Relaxed structures: Cmce P(010) on P42/mnm SnO2(100)

3 cells of P(010) on 3 of SnO2(100), with [10-1] along [01-1]; the film is strained by +3.2% and +0.1% in the plane and −0.4% along its normal. The learned potential PET-MAD placed the film on the substrate, for up to three pairs of terminations. DFT then relaxed up to 6 Å on each side of the interface, with the rest of the substrate held and the rest of the film rigid, and the same atoms of each slab alone.

The interface (O48P60Sn24), relaxed in r2SCAN+rVV10:
132
Lattice="3.2048 4.7519 0 -6.4097 4.7519 0 0 0 60.48" pbc="T T F"
O -0.001 1.725 7.824
O -3.206 6.477 7.824
O -0.001 6.477 7.824
Sn -1.603 2.321 8.859
Sn -4.808 7.073 8.859
Sn -1.603 7.073 8.859
O -3.205 3.425 9.718
O 0 3.425 9.718
O -3.205 8.177 9.718
O -4.809 5.725 10.376
O -1.604 5.725 10.376
O 1.601 5.725 10.376
Sn -0.001 0.005 11.26
Sn -3.206 4.757 11.26
Sn -0.001 4.757 11.26
O -4.809 3.822 12.168
O -1.604 3.822 12.168
O 1.601 3.822 12.168
O 0 1.451 12.719
O -3.205 6.203 12.719
O 0 6.203 12.719
Sn -1.602 2.376 13.632
Sn 1.602 2.376 13.632
Sn -1.602 7.128 13.632
O -3.205 3.299 14.556
O 0 3.3 14.556
O -3.205 8.052 14.556
O -4.807 5.676 15.085
O -1.602 5.676 15.085
O 1.602 5.676 15.085
Sn 0 0 16.008
Sn -3.205 4.752 16.008
Sn 0 4.752 16.008
O -4.807 3.828 16.932
O -1.602 3.828 16.932
O 1.602 3.828 16.932
O 0 1.452 17.461
O -3.205 6.204 17.461
O 0 6.204 17.461
Sn -1.602 2.376 18.384
Sn 1.602 2.376 18.384
Sn -1.602 7.128 18.384
O -3.205 3.299 19.308
O 0 3.3 19.308
O -3.205 8.052 19.308
O -4.807 5.676 19.837
O -1.602 5.676 19.837
O 1.602 5.676 19.837
Sn 0 0 20.76
Sn -3.205 4.752 20.76
Sn 0 4.752 20.76
O -4.806 3.826 21.679
O -1.603 3.826 21.677
O 1.602 3.824 21.676
O -0.001 1.438 22.233
O -3.204 6.19 22.232
O -0.001 6.192 22.233
Sn -1.604 2.383 23.131
Sn 1.602 2.378 23.13
Sn -1.603 7.132 23.133
O -3.207 3.351 24.031
O -0.001 3.352 24.017
O -3.204 8.102 24.019
O -4.807 5.804 24.685
O -1.605 5.808 24.692
O 1.601 5.816 24.688
Sn -3.207 4.697 25.539
Sn 0.001 4.697 25.522
Sn -3.21 9.451 25.52
O 1.601 4.061 26.545
O -4.818 4.086 26.576
O -1.597 4.08 26.573
P -0.952 2.481 29.341
P -0.118 4.554 29.337
P -2.027 5.676 29.374
P -5.43 6.148 29.351
P -1.141 7.723 29.38
P -3.059 8.832 29.356
P -1.692 2.171 31.449
P 0.651 4.864 31.436
P -3.829 8.526 31.45
P -3.612 3.281 31.479
P -2.766 5.353 31.471
P -4.682 6.464 31.452
P -0.448 0.898 34.678
P 0.4 2.962 34.667
P -1.517 4.066 34.678
P -4.941 4.546 34.667
P -0.668 6.13 34.667
P -2.585 7.234 34.678
P 1.155 3.276 36.761
P -2.271 3.757 36.773
P -4.186 4.86 36.761
P 2.002 5.341 36.773
P 0.087 6.444 36.761
P -3.339 6.925 36.773
P -0.982 2.482 39.987
P -0.134 4.546 39.975
P -2.051 5.65 39.987
P -5.475 6.13 39.975
P -1.202 7.714 39.975
P -3.119 8.818 39.987
P -1.737 2.173 42.082
P -3.652 3.276 42.069
P 0.621 4.86 42.069
P -2.805 5.341 42.082
P -4.72 6.444 42.069
P -3.873 8.509 42.082
P -0.448 0.898 45.296
P 0.4 2.962 45.284
P -1.517 4.066 45.296
P -4.941 4.546 45.284
P -0.668 6.13 45.284
P -2.585 7.234 45.296
P 1.155 3.276 47.378
P -2.271 3.757 47.391
P -4.186 4.86 47.378
P 2.002 5.341 47.391
P 0.087 6.444 47.378
P -3.339 6.925 47.391
P 0.914 1.383 50.588
P -0.998 2.491 50.598
P -0.154 4.551 50.588
P -2.066 5.659 50.598
P -1.222 7.719 50.588
P -3.134 8.827 50.598
P -1.761 2.173 52.673
P -3.665 3.284 52.663
P 2.512 3.757 52.673
P 0.608 4.868 52.663
P -2.829 5.341 52.673
P -4.733 6.452 52.663

The strained slab of Cmce P(010) alone (P60), relaxed in r2SCAN+rVV10:
60
Lattice="3.2048 4.7519 0 -6.4097 4.7519 0 0 0 38.4" pbc="T T F"
P 0.854 1.357 7.524
P -1.066 2.463 7.529
P -0.216 4.527 7.524
P -2.136 5.632 7.529
P -1.286 7.695 7.527
P -3.206 8.801 7.528
P -1.815 2.151 9.628
P -3.74 3.255 9.625
P 2.456 3.736 9.628
P 0.53 4.838 9.625
P -2.883 5.32 9.63
P -4.809 6.421 9.624
P -0.499 0.88 12.848
P 0.349 2.944 12.836
P -1.568 4.048 12.848
P -4.992 4.528 12.836
P -0.719 6.112 12.836
P -2.636 7.216 12.848
P 1.104 3.258 14.93
P -2.322 3.739 14.943
P -4.237 4.842 14.93
P 1.951 5.323 14.943
P 0.036 6.426 14.93
P -3.39 6.907 14.943
P 0.883 1.36 18.145
P -0.185 4.528 18.145
P -1.253 7.696 18.145
P -1.033 2.464 18.156
P -2.102 5.632 18.156
P -3.17 8.8 18.156
P -3.703 3.258 20.239
P 0.57 4.842 20.239
P -4.771 6.426 20.239
P -1.788 2.155 20.252
P 2.485 3.739 20.252
P -2.856 5.323 20.252
P -0.499 0.88 23.465
P 0.349 2.944 23.454
P -1.568 4.048 23.465
P -4.992 4.528 23.454
P -0.719 6.112 23.454
P -2.636 7.216 23.465
P 1.104 3.258 25.548
P -4.237 4.842 25.548
P 0.036 6.426 25.548
P -2.322 3.739 25.56
P 1.951 5.323 25.56
P -3.39 6.907 25.56
P 0.863 1.365 28.758
P -1.049 2.473 28.768
P -0.205 4.533 28.758
P -2.117 5.641 28.768
P -1.273 7.701 28.758
P -3.185 8.809 28.768
P -1.812 2.155 30.842
P -3.716 3.266 30.833
P 2.461 3.739 30.842
P 0.557 4.85 30.833
P -2.881 5.323 30.842
P -4.784 6.434 30.833
